Relaxed crystal structures

Na2TaSbO6 (R-3), relaxed in HSE06:
{"group": "R-3", "cell": {"a": 5.46, "c": 13.491}, "sites": [["Na", "6c", 0, 0, 0.2501], ["Ta", "3a", 0, 0, 0], ["Sb", "3b", 0, 0, 0.5], ["O", "18f", -0.0008, 0.4347, 0.7501]]}

Ba2YTaO6 (R-3), relaxed in HSE06:
{"group": "R-3", "cell": {"a": 5.97, "c": 14.581}, "sites": [["Ba", "6c", 0, 0, 0.2498], ["Ta", "3a", 0, 0, 0], ["Y", "3b", 0, 0, 0.5], ["O", "18f", 0.0202, 0.4793, 0.7454]]}

Ca2AlTaO6 (R-3), relaxed in HSE06:
{"group": "R-3", "cell": {"a": 5.404, "c": 13.166}, "sites": [["Ca", "6c", 0, 0, 0.2516], ["Ta", "3a", 0, 0, 0], ["Al", "3b", 0, 0, 0.5], ["O", "18f", -0.0064, 0.4327, 0.7513]]}

Ca2GaTaO6 (R-3), relaxed in HSE06:
{"group": "R-3", "cell": {"a": 5.478, "c": 13.334}, "sites": [["Ca", "6c", 0, 0, 0.2515], ["Ta", "3a", 0, 0, 0], ["Ga", "3b", 0, 0, 0.5], ["O", "18f", 0.0004, 0.4261, 0.75]]}

Sr2GaTaO6 (R-3), relaxed in HSE06:
{"group": "R-3", "cell": {"a": 5.58, "c": 13.62}, "sites": [["Sr", "6c", 0, 0, 0.2502], ["Ta", "3a", 0, 0, 0], ["Ga", "3b", 0, 0, 0.5], ["O", "18f", 0.0007, 0.4686, 0.7499]]}

Mg2GaTaO6 (R3), relaxed in HSE06:
{"group": "R3", "cell": {"a": 5.114, "c": 13.748}, "sites": [["Mg", "3a", 0, 0, 0.2978], ["Mg", "3a", 0, 0, 0.8004], ["Ta", "3a", 0, 0, 0.0089], ["Ga", "3a", 0, 0, 0.5129], ["O", "9b", -0.0165, 0.3594, 0.7416], ["O", "9b", -0.0213, 0.6229, 0.2421]]}

LuMg2TaO6 (R3), relaxed in HSE06:
{"group": "R3", "cell": {"a": 5.334, "c": 13.943}, "sites": [["Mg", "3a", 0, 0, 0.358], ["Mg", "3a", 0, 0, 0.6475], ["Ta", "3a", 0, 0, 0.1499], ["Lu", "3a", 0, 0, 0.868], ["O", "9b", 0.2698, -0.029, 0.2486], ["O", "9b", -0.3285, -0.0323, 0.7515]]}

LuMg2TaO6 (Cm), relaxed in HSE06:
{"group": "Cm", "cell": {"a": 9.508, "b": 5.469, "c": 5.206, "beta": 121.77}, "sites": [["Lu", "2a", 0.25, 0, 0.8], ["Mg", "2a", 0.7475, 0, 0.1909], ["Mg", "2a", 0.0178, 0, 0.0393], ["Ta", "2a", 0.5008, 0, 0.5009], ["O", "2a", 0.2646, 0, 0.4099], ["O", "2a", 0.7125, 0, 0.5396], ["O", "4b", 0.0752, 0.2554, 0.8278], ["O", "4b", 0.9136, 0.2464, 0.1761]]}

LuMg2TaO6 (Cm), relaxed in HSE06:
{"group": "Cm", "cell": {"a": 12.421, "b": 3.186, "c": 6.467, "beta": 106.08}, "sites": [["Mg", "2a", 0.0905, 0, 0.7946], ["Mg", "2a", 0.8625, 0, 0.1781], ["Ta", "2a", 0.3347, 0, 0.6715], ["Lu", "2a", 0.6227, 0, 0.2888], ["O", "2a", 0.1696, 0, 0.1017], ["O", "2a", 0.8206, 0, 0.8494], ["O", "2a", 0.4514, 0, 0.2138], ["O", "2a", 0.4927, 0, 0.7433], ["O", "2a", 0.8234, 0, 0.465], ["O", "2a", 0.165, 0, 0.5576]]}
